Relaxed structures from a DFT study of a vacancy of O at the 180° domain wall on (010) in polar orthorhombic (Pca21) HfO2

They can include metastable forms and reference structures, such as a clean host or a free molecule. Learned potentials proposed many of the starting structures, and made any amorphous part.

The defect with the wall at one place (Hf112O223, charge +2), relaxed in r2SCAN+rVV10:
335
Lattice="10.0866 5.2312 0 0 10.4624 0 0.0001 0.0002 35.0619" pbc="T T T"
O 1.307 1.248 0.228
O 1.307 6.48 0.228
O 6.351 6.48 0.228
O 3.83 6.597 0.227
O 8.873 6.597 0.226
O 6.351 11.711 0.228
O 3.83 11.829 0.227
O 8.873 11.829 0.226
Hf 0.084 2.797 1.151
Hf 5.127 2.797 1.151
Hf 2.606 5.052 1.152
Hf 7.649 5.052 1.152
Hf 0.084 8.028 1.151
Hf 5.127 8.028 1.151
Hf 2.606 10.283 1.152
Hf 7.649 10.283 1.152
O 1.955 3.284 2.11
O 4.477 4.567 2.11
O 1.955 8.515 2.11
O 6.998 8.516 2.111
O 4.478 9.798 2.11
O 9.521 9.798 2.11
O 6.998 13.747 2.111
O 9.521 15.029 2.11
O 1.967 5.901 2.885
O 7.011 5.901 2.885
O 4.488 7.183 2.884
O 9.531 7.184 2.884
O 1.967 11.133 2.884
O 7.011 11.132 2.885
O 4.488 12.415 2.884
O 9.531 12.415 2.885
Hf 0.103 0.181 3.832
Hf 2.626 2.444 3.833
Hf 0.104 5.412 3.832
Hf 5.147 5.411 3.833
Hf 2.626 7.675 3.833
Hf 7.669 7.675 3.834
Hf 5.147 10.643 3.832
Hf 7.669 12.907 3.834
O 3.879 3.859 4.793
O 1.358 3.999 4.793
O 6.402 4 4.794
O 3.88 9.09 4.793
O 8.923 9.09 4.794
O 1.358 9.231 4.792
O 6.402 9.23 4.794
O 8.923 14.322 4.794
O 1.363 1.388 5.214
O 3.886 6.471 5.215
O 8.929 6.471 5.216
O 1.363 6.619 5.215
O 6.407 6.619 5.216
O 3.886 11.702 5.215
O 8.929 11.702 5.216
O 6.407 11.85 5.216
Hf 0.099 2.795 6.153
Hf 5.143 2.795 6.152
Hf 2.621 5.066 6.153
Hf 7.664 5.067 6.155
Hf 0.1 8.027 6.152
Hf 5.143 8.027 6.152
Hf 2.62 10.298 6.153
Hf 7.665 10.297 6.154
O 1.938 3.31 7.143
O 4.46 4.553 7.144
O 1.939 8.541 7.142
O 6.978 8.544 7.149
O 4.459 9.784 7.144
O 9.503 9.784 7.145
O 6.98 13.774 7.146
O 9.503 15.015 7.146
O 1.949 5.919 7.88
O 6.995 5.921 7.884
O 4.471 7.175 7.879
O 9.51 7.177 7.881
O 1.948 11.152 7.878
O 6.995 11.153 7.882
O 4.472 12.407 7.879
O 9.514 12.409 7.881
Hf 0.106 0.19 8.834
Hf 2.63 2.454 8.833
Hf 0.106 5.414 8.836
Hf 5.152 5.415 8.832
Hf 2.63 7.683 8.831
Hf 7.672 7.687 8.839
Hf 5.154 10.644 8.832
Hf 7.676 12.917 8.833
O 3.883 3.862 9.81
O 1.358 4.011 9.813
O 6.407 4.013 9.817
O 3.885 9.086 9.811
O 8.924 9.09 9.816
O 1.36 9.243 9.809
O 6.405 9.244 9.822
O 8.925 14.328 9.818
O 1.374 1.402 10.22
O 3.898 6.47 10.226
O 8.942 6.478 10.239
O 1.374 6.634 10.224
O 6.42 6.63 10.234
O 3.899 11.703 10.224
O 8.941 11.709 10.23
O 6.422 11.863 10.227
Hf 5.157 2.804 11.146
Hf 2.629 10.301 11.149
Hf 0.107 2.799 11.166
Hf 2.625 5.077 11.156
Hf 7.673 5.076 11.167
Hf 0.109 8.041 11.154
Hf 5.147 8.029 11.162
Hf 7.672 10.31 11.162
O 1.949 3.313 12.148
O 9.524 9.802 12.142
O 4.455 4.546 12.169
O 1.939 8.549 12.161
O 6.98 8.559 12.181
O 4.46 9.781 12.165
O 6.981 13.788 12.174
O 9.515 15.031 12.168
O 1.949 5.936 12.888
O 7.013 5.93 12.908
O 4.478 7.174 12.894
O 9.521 7.195 12.935
O 1.948 11.148 12.87
O 7.017 11.16 12.906
O 4.501 12.395 12.881
O 9.508 12.444 12.901
Hf 2.691 2.439 13.792
Hf 5.158 5.411 13.847
Hf 0.096 5.479 13.81
Hf 2.64 7.695 13.841
Hf 5.174 10.632 13.846
Hf 0.114 0.194 13.852
Hf 7.666 7.694 13.856
Hf 7.665 12.935 13.866
O 3.883 3.848 14.835
O 1.372 4.043 14.781
O 6.4 4.011 14.836
O 3.885 9.082 14.835
O 8.936 9.158 14.775
O 1.366 9.264 14.845
O 6.412 9.243 14.856
O 8.927 14.356 14.851
O 1.42 1.417 15.181
O 3.904 6.47 15.241
O 6.42 6.632 15.239
O 1.378 6.658 15.246
O 3.917 11.684 15.226
O 8.949 11.712 15.274
O 6.426 11.858 15.251
O 8.969 6.551 15.36
Hf 0.211 2.898 15.98
Hf 5.146 2.787 16.186
Hf 2.655 5.089 16.192
Hf 7.645 5.085 16.209
Hf 0.104 8.046 16.192
Hf 5.139 8.022 16.192
Hf 2.63 10.312 16.176
Hf 7.667 10.295 16.192
O 1.934 3.317 17.142
O 4.474 4.562 17.167
O 6.975 8.527 17.178
O 1.905 8.583 17.22
O 9.477 9.56 17.241
O 4.431 9.783 17.179
O 6.991 13.774 17.174
O 9.486 15.101 17.208
O 1.774 11.234 17.843
O 1.914 5.904 17.904
O 6.978 5.96 17.922
O 4.457 7.176 17.93
O 6.962 11.125 17.92
O 4.415 12.396 17.901
O 9.488 12.371 17.899
Hf 2.581 2.441 18.887
Hf 0.052 5.397 18.9
Hf 5.109 5.395 18.892
Hf 2.601 7.632 18.892
Hf 5.079 10.65 18.893
Hf 7.619 12.879 18.883
Hf 7.47 7.745 18.959
Hf 0.173 10.446 18.96
O 1.25 3.82 19.796
O 6.32 3.853 19.801
O 3.791 3.981 19.813
O 3.776 9.224 19.827
O 8.798 9.218 19.797
O 8.951 6.564 19.873
O 1.294 9.022 19.861
O 6.256 9.1 19.852
O 8.848 14.407 19.852
O 1.325 1.312 20.269
O 3.838 6.466 20.265
O 1.308 6.553 20.261
O 6.36 6.595 20.308
O 3.826 11.719 20.256
O 8.875 11.698 20.263
O 6.349 11.82 20.261
Hf 0.002 2.772 21.199
Hf 5.058 2.782 21.214
Hf 2.533 5.034 21.217
Hf 7.568 5.019 21.192
Hf 7.566 10.291 21.227
Hf 0.003 7.969 21.254
Hf 5.016 8.017 21.258
Hf 2.551 10.281 21.25
O 0.655 4.536 22.137
O 8.221 8.485 22.113
O 0.663 9.774 22.143
O 3.204 3.273 22.159
O 5.75 4.552 22.151
O 3.177 8.494 22.173
O 5.703 9.784 22.175
O 8.221 13.728 22.163
O 8.305 5.943 22.805
O 0.695 1.929 22.896
O 3.196 5.89 22.915
O 0.677 7.143 22.937
O 5.708 7.156 22.934
O 3.204 11.126 22.935
O 8.243 11.121 22.919
O 5.715 12.391 22.92
Hf 0.018 0.165 23.889
Hf 2.533 2.435 23.907
Hf 0.012 5.379 23.909
Hf 5.048 5.383 23.907
Hf 2.533 7.652 23.928
Hf 7.569 7.667 23.889
Hf 5.055 10.629 23.922
Hf 7.568 12.892 23.913
O 1.26 3.833 24.832
O 6.303 3.835 24.834
O 3.782 3.986 24.838
O 1.263 9.066 24.83
O 6.312 9.066 24.835
O 3.787 9.216 24.839
O 8.824 9.211 24.82
O 8.824 14.46 24.817
O 1.276 1.22 25.244
O 6.329 6.447 25.239
O 8.837 6.599 25.214
O 8.848 11.827 25.249
O 1.281 6.448 25.26
O 3.807 6.593 25.258
O 6.325 11.687 25.261
O 3.799 11.835 25.262
Hf 0.005 2.769 26.225
Hf 5.053 2.779 26.236
Hf 2.53 5.043 26.239
Hf 7.576 5.047 26.227
Hf 0.008 8.01 26.228
Hf 5.058 8.009 26.23
Hf 2.531 10.279 26.233
Hf 7.579 10.275 26.231
O 3.213 3.285 27.187
O 0.682 4.535 27.177
O 5.735 4.543 27.182
O 3.214 8.514 27.181
O 8.254 8.511 27.174
O 0.689 9.771 27.179
O 5.735 9.773 27.182
O 8.253 13.744 27.173
O 0.706 1.917 27.912
O 3.221 5.907 27.922
O 8.275 5.913 27.907
O 5.749 7.148 27.915
O 0.701 7.15 27.914
O 3.222 11.137 27.921
O 8.265 11.138 27.918
O 5.744 12.383 27.922
Hf 0.022 0.164 28.91
Hf 2.542 2.433 28.915
Hf 0.02 5.395 28.91
Hf 5.063 5.394 28.913
Hf 2.541 7.667 28.912
Hf 7.585 7.666 28.911
Hf 5.064 10.625 28.912
Hf 7.585 12.897 28.911
O 1.276 3.842 29.845
O 6.32 3.842 29.846
O 3.798 3.99 29.848
O 1.276 9.073 29.845
O 6.32 9.072 29.846
O 3.797 9.221 29.847
O 8.84 9.221 29.843
O 8.84 14.453 29.842
O 1.283 1.231 30.268
O 1.284 6.462 30.267
O 6.328 6.461 30.266
O 3.806 6.603 30.269
O 8.849 6.602 30.265
O 6.328 11.693 30.269
O 3.806 11.832 30.27
O 8.849 11.833 30.267
Hf 0.015 2.786 31.231
Hf 5.059 2.786 31.232
Hf 2.537 5.05 31.233
Hf 7.581 5.049 31.232
Hf 0.015 8.017 31.231
Hf 5.059 8.017 31.232
Hf 2.537 10.28 31.234
Hf 7.581 10.281 31.232
O 3.196 3.277 32.177
O 0.673 4.56 32.176
O 5.718 4.561 32.176
O 3.197 8.509 32.177
O 8.24 8.508 32.176
O 0.673 9.791 32.176
O 5.718 9.792 32.176
O 8.24 13.739 32.176
O 0.688 7.176 32.95
O 0.688 1.945 32.95
O 3.209 5.895 32.951
O 8.253 5.895 32.95
O 5.732 7.176 32.951
O 3.208 11.126 32.952
O 8.252 11.126 32.951
O 5.731 12.408 32.952
Hf 0.037 0.178 33.913
Hf 2.559 2.433 33.914
Hf 0.037 5.41 33.913
Hf 5.081 5.409 33.913
Hf 2.559 7.664 33.914
Hf 7.602 7.665 33.914
Hf 5.081 10.641 33.913
Hf 7.602 12.896 33.914
O 3.857 3.863 34.835
O 1.336 3.982 34.833
O 6.379 3.982 34.834
O 3.857 9.094 34.835
O 8.9 9.095 34.834
O 1.336 9.213 34.833
O 6.379 9.213 34.833
O 8.9 14.326 34.834

The defect with the wall at one place (Hf112O223, charge +2), relaxed in r2SCAN+rVV10:
335
Lattice="10.0866 5.2312 0 0 10.4624 0 0.0001 0.0002 35.0619" pbc="T T T"
O 1.302 1.25 0.228
O 1.302 6.481 0.228
O 6.346 6.481 0.228
O 3.825 6.599 0.227
O 8.868 6.599 0.227
O 6.346 11.713 0.228
O 3.825 11.831 0.227
O 8.868 11.83 0.227
Hf 0.079 2.799 1.15
Hf 5.123 2.799 1.151
Hf 2.601 5.053 1.151
Hf 7.644 5.053 1.151
Hf 0.079 8.03 1.15
Hf 5.123 8.03 1.15
Hf 2.601 10.284 1.151
Hf 7.644 10.284 1.151
O 1.951 3.286 2.11
O 4.474 4.568 2.11
O 1.951 8.517 2.11
O 6.994 8.517 2.111
O 4.474 9.799 2.11
O 9.517 9.799 2.11
O 6.994 13.748 2.111
O 9.517 15.03 2.11
O 1.965 5.903 2.884
O 7.008 5.903 2.885
O 4.486 7.184 2.884
O 9.528 7.184 2.884
O 1.965 11.134 2.884
O 7.008 11.134 2.885
O 4.486 12.415 2.884
O 9.529 12.416 2.884
Hf 0.102 0.181 3.832
Hf 2.624 2.445 3.833
Hf 0.102 5.412 3.832
Hf 5.146 5.412 3.832
Hf 2.625 7.676 3.833
Hf 7.668 7.676 3.833
Hf 5.146 10.643 3.832
Hf 7.668 12.908 3.833
O 3.879 3.859 4.793
O 1.358 4 4.793
O 6.402 4.001 4.794
O 3.88 9.09 4.793
O 8.923 9.09 4.795
O 1.358 9.232 4.793
O 6.402 9.231 4.795
O 8.922 14.322 4.795
O 1.363 1.389 5.214
O 3.886 6.471 5.215
O 8.929 6.471 5.216
O 1.364 6.62 5.215
O 6.408 6.62 5.217
O 3.886 11.703 5.215
O 8.929 11.703 5.216
O 6.407 11.851 5.216
Hf 0.1 2.795 6.154
Hf 5.143 2.795 6.152
Hf 2.621 5.066 6.153
Hf 7.665 5.067 6.155
Hf 0.1 8.027 6.152
Hf 5.143 8.027 6.152
Hf 2.621 10.298 6.152
Hf 7.665 10.297 6.154
O 1.938 3.311 7.144
O 4.461 4.553 7.145
O 1.94 8.541 7.143
O 4.46 9.784 7.145
O 9.503 9.784 7.147
O 6.981 13.774 7.146
O 9.504 15.015 7.147
O 6.978 8.545 7.15
O 1.951 5.919 7.88
O 6.997 5.922 7.883
O 4.473 7.173 7.878
O 9.512 7.176 7.881
O 1.949 11.153 7.877
O 6.997 11.153 7.881
O 4.474 12.405 7.879
O 9.516 12.408 7.881
Hf 0.11 0.188 8.834
Hf 2.633 2.454 8.833
Hf 0.11 5.413 8.836
Hf 5.156 5.414 8.832
Hf 2.634 7.683 8.831
Hf 7.676 7.687 8.839
Hf 5.158 10.643 8.832
Hf 7.68 12.917 8.833
O 3.888 3.86 9.811
O 1.362 4.01 9.815
O 6.412 4.013 9.818
O 3.89 9.084 9.812
O 8.929 9.087 9.818
O 1.365 9.243 9.81
O 6.41 9.244 9.825
O 8.93 14.326 9.819
O 1.379 1.402 10.22
O 3.903 6.469 10.226
O 8.947 6.476 10.24
O 1.379 6.634 10.224
O 6.426 6.63 10.235
O 3.904 11.701 10.224
O 8.946 11.707 10.23
O 6.428 11.862 10.227
Hf 5.162 2.802 11.147
Hf 2.634 10.3 11.15
Hf 0.112 2.797 11.168
Hf 2.631 5.076 11.156
Hf 7.679 5.074 11.168
Hf 0.114 8.039 11.155
Hf 5.153 8.028 11.162
Hf 7.678 10.309 11.163
O 9.526 9.797 12.148
O 1.951 3.315 12.152
O 4.458 4.542 12.173
O 1.941 8.55 12.166
O 6.983 8.559 12.187
O 4.461 9.776 12.171
O 6.984 13.788 12.176
O 9.519 15.029 12.171
O 1.957 5.936 12.887
O 7.022 5.929 12.909
O 4.485 7.17 12.893
O 9.526 7.191 12.937
O 1.952 11.15 12.867
O 7.021 11.159 12.904
O 4.508 12.39 12.879
O 9.514 12.439 12.898
Hf 2.703 2.44 13.79
Hf 5.17 5.407 13.846
Hf 0.109 5.474 13.811
Hf 2.653 7.697 13.841
Hf 5.183 10.627 13.847
Hf 0.125 0.192 13.853
Hf 7.678 7.694 13.857
Hf 7.674 12.932 13.865
O 3.895 3.84 14.842
O 1.384 4.048 14.795
O 6.41 4.011 14.843
O 3.896 9.076 14.848
O 8.951 9.147 14.786
O 6.425 9.246 14.867
O 1.377 9.272 14.857
O 8.937 14.349 14.854
O 1.433 1.426 15.173
O 3.919 6.461 15.237
O 6.433 6.637 15.238
O 1.392 6.667 15.241
O 3.927 11.673 15.222
O 6.437 11.862 15.25
O 8.959 11.701 15.264
O 8.986 6.541 15.371
Hf 0.225 2.89 15.991
Hf 5.153 2.78 16.191
Hf 2.669 5.093 16.195
Hf 7.652 5.082 16.212
Hf 0.111 8.039 16.194
Hf 5.151 8.018 16.199
Hf 2.634 10.319 16.187
Hf 7.679 10.295 16.199
O 1.925 3.335 17.168
O 4.464 4.543 17.192
O 6.952 8.547 17.213
O 4.403 9.761 17.214
O 6.964 13.789 17.207
O 9.456 15.065 17.233
O 1.878 8.604 17.255
O 9.459 9.532 17.267
O 1.727 11.265 17.815
O 1.914 5.926 17.882
O 6.989 5.987 17.906
O 4.46 7.149 17.911
O 6.956 11.144 17.9
O 9.482 12.332 17.867
O 4.396 12.363 17.876
Hf 2.615 2.447 18.888
Hf 0.099 5.381 18.886
Hf 5.154 5.381 18.898
Hf 2.646 7.646 18.892
Hf 5.123 10.639 18.894
Hf 7.662 12.884 18.888
Hf 7.493 7.745 18.979
Hf 0.192 10.434 18.957
O 3.894 3.828 19.84
O 1.36 3.977 19.823
O 6.436 4.017 19.848
O 8.908 9.017 19.834
O 8.944 6.459 19.918
O 3.884 9.061 19.861
O 1.407 9.173 19.895
O 6.37 9.247 19.878
O 8.959 14.212 19.873
O 1.361 6.581 20.247
O 8.93 11.638 20.245
O 3.868 11.687 20.245
O 1.357 1.333 20.258
O 3.883 6.438 20.259
O 6.388 6.617 20.306
O 6.4 11.851 20.255
Hf 0.113 2.774 21.211
Hf 5.152 2.788 21.237
Hf 2.623 5.039 21.238
Hf 7.701 5.04 21.231
Hf 0.121 7.952 21.268
Hf 5.106 8.013 21.276
Hf 2.646 10.28 21.275
Hf 7.667 10.287 21.259
O 9.558 15.033 22.125
O 1.94 3.264 22.165
O 4.464 4.549 22.182
O 1.97 8.494 22.196
O 6.985 8.511 22.175
O 4.479 9.792 22.195
O 9.526 9.772 22.165
O 7.016 13.762 22.17
O 9.442 7.116 22.847
O 1.921 5.892 22.934
O 6.971 5.882 22.925
O 6.971 11.136 22.942
O 4.456 12.398 22.935
O 9.483 12.389 22.949
O 4.446 7.161 22.963
O 1.936 11.127 22.956
Hf 0.067 0.165 23.917
Hf 2.591 2.434 23.927
Hf 0.063 5.387 23.929
Hf 5.107 5.392 23.928
Hf 2.582 7.65 23.948
Hf 7.617 7.651 23.913
Hf 5.105 10.638 23.946
Hf 7.621 12.892 23.934
O 1.281 3.849 24.826
O 6.324 3.851 24.83
O 3.802 3.976 24.832
O 1.276 9.08 24.83
O 6.323 9.083 24.827
O 3.799 9.211 24.834
O 8.846 9.195 24.813
O 8.846 14.441 24.811
O 1.304 1.357 25.272
O 3.833 6.468 25.294
O 8.881 6.478 25.254
O 1.305 6.578 25.284
O 6.355 6.585 25.275
O 3.828 11.711 25.285
O 8.872 11.7 25.28
O 6.352 11.819 25.289
Hf 0.014 2.785 26.23
Hf 5.058 2.792 26.238
Hf 2.536 5.04 26.238
Hf 7.583 5.047 26.225
Hf 0.011 8.017 26.231
Hf 5.058 8.02 26.231
Hf 2.532 10.275 26.234
Hf 7.582 10.268 26.229
O 3.186 3.272 27.168
O 0.658 4.56 27.161
O 5.711 4.565 27.164
O 3.183 8.502 27.164
O 8.229 8.499 27.159
O 0.658 9.792 27.162
O 5.708 9.793 27.163
O 8.225 13.733 27.155
O 0.671 1.936 27.937
O 3.184 5.894 27.945
O 8.237 5.9 27.93
O 0.665 7.17 27.939
O 5.71 7.17 27.939
O 3.187 11.126 27.941
O 8.229 11.127 27.938
O 5.707 12.403 27.944
Hf 0.009 0.171 28.913
Hf 2.531 2.434 28.918
Hf 0.008 5.401 28.913
Hf 5.052 5.401 28.915
Hf 2.53 7.666 28.916
Hf 7.573 7.666 28.913
Hf 5.052 10.631 28.914
Hf 7.573 12.897 28.912
O 1.268 3.851 29.841
O 6.312 3.851 29.842
O 3.79 3.987 29.844
O 1.268 9.083 29.842
O 6.312 9.082 29.842
O 3.79 9.218 29.843
O 8.832 9.218 29.84
O 8.832 14.45 29.838
O 1.276 1.238 30.274
O 1.276 6.469 30.273
O 6.32 6.468 30.272
O 3.799 6.601 30.275
O 8.841 6.601 30.27
O 6.321 11.7 30.273
O 3.799 11.831 30.275
O 8.841 11.833 30.271
Hf 0.008 2.789 31.23
Hf 5.053 2.789 31.231
Hf 2.531 5.052 31.232
Hf 7.574 5.051 31.231
Hf 0.009 8.02 31.23
Hf 5.052 8.021 31.231
Hf 2.531 10.282 31.232
Hf 7.574 10.283 31.231
O 3.189 3.279 32.176
O 0.665 4.563 32.174
O 5.71 4.564 32.175
O 3.189 8.511 32.176
O 8.232 8.51 32.174
O 0.665 9.794 32.174
O 5.71 9.795 32.175
O 8.232 13.742 32.174
O 0.68 1.949 32.952
O 3.2 5.896 32.953
O 8.244 5.896 32.951
O 0.68 7.18 32.952
O 5.723 7.18 32.952
O 3.2 11.127 32.953
O 8.244 11.127 32.952
O 5.723 12.411 32.953
Hf 0.031 0.181 33.912
Hf 2.553 2.435 33.914
Hf 0.031 5.412 33.912
Hf 5.075 5.412 33.913
Hf 2.553 7.666 33.914
Hf 7.596 7.666 33.913
Hf 5.075 10.643 33.913
Hf 7.596 12.897 33.913
O 3.852 3.865 34.834
O 1.331 3.984 34.833
O 6.374 3.984 34.833
O 3.852 9.096 34.834
O 8.895 9.096 34.834
O 1.331 9.216 34.833
O 6.374 9.215 34.833
O 8.895 14.327 34.834
